Relaxed crystal structures

Li3InGe2 (I41/amd), relaxed in r2SCAN:
{"group": "I4_1/amd", "origin": 2, "cell": {"a": 4.122, "c": 24.144}, "sites": [["Li", "4a", 0, 0.75, 0.125], ["Li", "8e", 0, 0.25, 0.0353], ["In", "4b", 0, 0.25, 0.375], ["Ge", "8e", 0, 0.25, 0.2058]]}

Li5Ge (P-3m1), relaxed in r2SCAN:
{"group": "P-3m1", "cell": {"a": 4.477, "c": 5.506}, "sites": [["Ge", "1a", 0, 0, 0], ["Li", "1b", 0, 0, 0.5], ["Li", "2d", "1/3", "2/3", 0.1996], ["Li", "2d", "1/3", "2/3", 0.7655]]}

Li4Ge (I4/m), relaxed in r2SCAN:
{"group": "I4/m", "cell": {"a": 6.005, "c": 4.343}, "sites": [["Ge", "2a", 0, 0, 0], ["Li", "8h", 0.2221, 0.3829, 0]]}

Li9Ge2 (C2/m), relaxed in r2SCAN:
{"group": "C2/m", "cell": {"a": 9.41, "b": 4.579, "c": 8.001, "beta": 92.1}, "sites": [["Li", "2a", 0, 0, 0], ["Li", "4i", 0.0879, 0, 0.6269], ["Li", "4i", 0.2805, 0, 0.9113], ["Li", "4i", 0.3396, 0, 0.5524], ["Li", "4i", 0.4588, 0, 0.2087], ["Ge", "4i", 0.1769, 0, 0.2619]]}

Li9Ge2 (C2/m), relaxed in PBEsol:
{"group": "C2/m", "cell": {"a": 9.39, "b": 4.553, "c": 7.901, "beta": 91.84}, "sites": [["Li", "2a", 0, 0, 0], ["Li", "4i", 0.0874, 0, 0.625], ["Li", "4i", 0.2786, 0, 0.9112], ["Li", "4i", 0.3404, 0, 0.5522], ["Li", "4i", 0.4581, 0, 0.2072], ["Ge", "4i", 0.1756, 0, 0.2618]]}

Li9Ge2 (P-1), relaxed in r2SCAN:
{"group": "P-1", "cell": {"a": 4.796, "b": 4.806, "c": 7.718, "alpha": 92.06, "beta": 92.23, "gamma": 101.76}, "sites": [["Li", "1a", 0, 0, 0], ["Li", "2i", 0.0596, 0.1826, 0.3823], ["Li", "2i", 0.2809, 0.5445, 0.087], ["Li", "2i", 0.3537, 0.6836, 0.4327], ["Li", "2i", 0.427, 0.906, 0.7947], ["Ge", "2i", 0.1751, 0.3605, 0.7389]]}

Li9Ge2B (P6/mmm), relaxed in r2SCAN:
{"group": "P6/mmm", "cell": {"a": 4.324, "c": 10.136}, "sites": [["Li", "1a", 0, 0, 0], ["Li", "4h", "1/3", "2/3", 0.1481], ["Li", "4h", "1/3", "2/3", 0.3843], ["Ge", "2e", 0, 0, 0.2861], ["B", "1b", 0, 0, 0.5]]}

Li9BeGe2 (P6/mmm), relaxed in r2SCAN:
{"group": "P6/mmm", "cell": {"a": 4.402, "c": 10.45}, "sites": [["Li", "1a", 0, 0, 0], ["Li", "4h", "1/3", "2/3", 0.1475], ["Li", "4h", "1/3", "2/3", 0.3767], ["Be", "1b", 0, 0, 0.5], ["Ge", "2e", 0, 0, 0.2766]]}

Li4Ge (P213), relaxed in r2SCAN:
{"group": "P2_13", "cell": {"a": 6.865}, "sites": [["Ge", "4a", 0.7003, 0.7003, 0.7003], ["Li", "4a", 0.0634, 0.0634, 0.0634], ["Li", "12b", 0.1258, 0.1835, 0.4541]]}

Li4Ge (Pnma), relaxed in r2SCAN:
{"group": "Pnma", "cell": {"a": 4.803, "b": 4.591, "c": 14.652}, "sites": [["Ge", "4c", 0.2968, 0.25, 0.39], ["Li", "4c", 0.3324, 0.25, 0.0118], ["Li", "4c", 0.2813, 0.25, 0.2021], ["Li", "4c", 0.3869, 0.25, 0.5736], ["Li", "4c", 0.33, 0.25, 0.818]]}
